FrNa4Br5 (Immm)

FrNa4Br5 was modelled from FrK4Br5 (Immm; itself a constructed crystal) by replacing K by Na.

Method
PBEsol: plane-wave DFT (our DFT code), gave the structure
HSE06: hybrid DFT (our DFT code), relaxed for itself
PET-MAD-S 1.6: machine-learned potential, relaxed for itself

Computing times, on virtual CPUs of a shared AMD EPYC server
Method | k-points | One run
PBEsol (our DFT code) | 5×5×5 | 54 s on 1 CPU
r2SCAN (our DFT code) | 5×5×5 | 45 s on 1 CPU
mBEEF (VASP) | 5×5×5 | not given
PBEsol0 (VASP) | 3×3×3 | not given
HSE06 (our DFT code) | 4×4×4 | 48 s on 4 CPUs
PET-MAD-S 1.6 | n/a | under 1 s on 1 CPU
One run is the wall time to compute the 10-atom cell from scratch, at fixed geometry with those k-points, plus any analysis of its bands, orbitals and charges, which differs between methods. Semilocal runs correct the energies, forces and stresses of HSE06 (our DFT code) for a coarse k-mesh, and a single run's time leaves them out.

The formation energy's elemental references include the Br2 molecule. The HSE06 k-mesh is coarse, which can put its gap about 0.05 eV off.

Properties
Property | Method and value
Band gap (eV) | PBEsol gives 3.51, HSE06 gives 4.81
Formation energy (eV/atom) | PBEsol gives −1.634, HSE06 gives −1.705, PET-MAD-S 1.6 gives −1.844
Volume per atom (Å³) | PBEsol gives 31.54, HSE06 gives 32.94, PET-MAD-S 1.6 gives 32.37
Harmonic-mean electron mass (m_e) | PBEsol gives 0.324, HSE06 gives 0.345
Mean electronic permittivity | PBEsol gives 2.90

In PBEsol the gap is indirect; the valence edge is mainly Br p; the conduction edge is mainly Na s and Br s.

Stability
At 0 K, PBEsol finds it unstable, with imaginary vibration at the zone centre (down to 48i cm⁻¹).

Structure
data_FrNa4Br5
_symmetry_space_group_name_H-M 'Immm'
_symmetry_Int_Tables_number 71
_cell_length_a 4.285
_cell_length_b 6.635
_cell_length_c 22.184
_cell_angle_alpha 90
_cell_angle_beta 90
_cell_angle_gamma 90
loop_
_atom_site_label
_atom_site_fract_x
_atom_site_fract_y
_atom_site_fract_z
Na1 0 0 0.2109
Na2 0 0 0.3934
Br1 0 0.5 0
Br2 0.5 0 0.1246
Br3 0 0.5 0.196
Fr1 0 0 0

Fr has 6 Br at 3.32 to 3.50 Å; Na has 6 Br at 2.87 to 3.34 Å.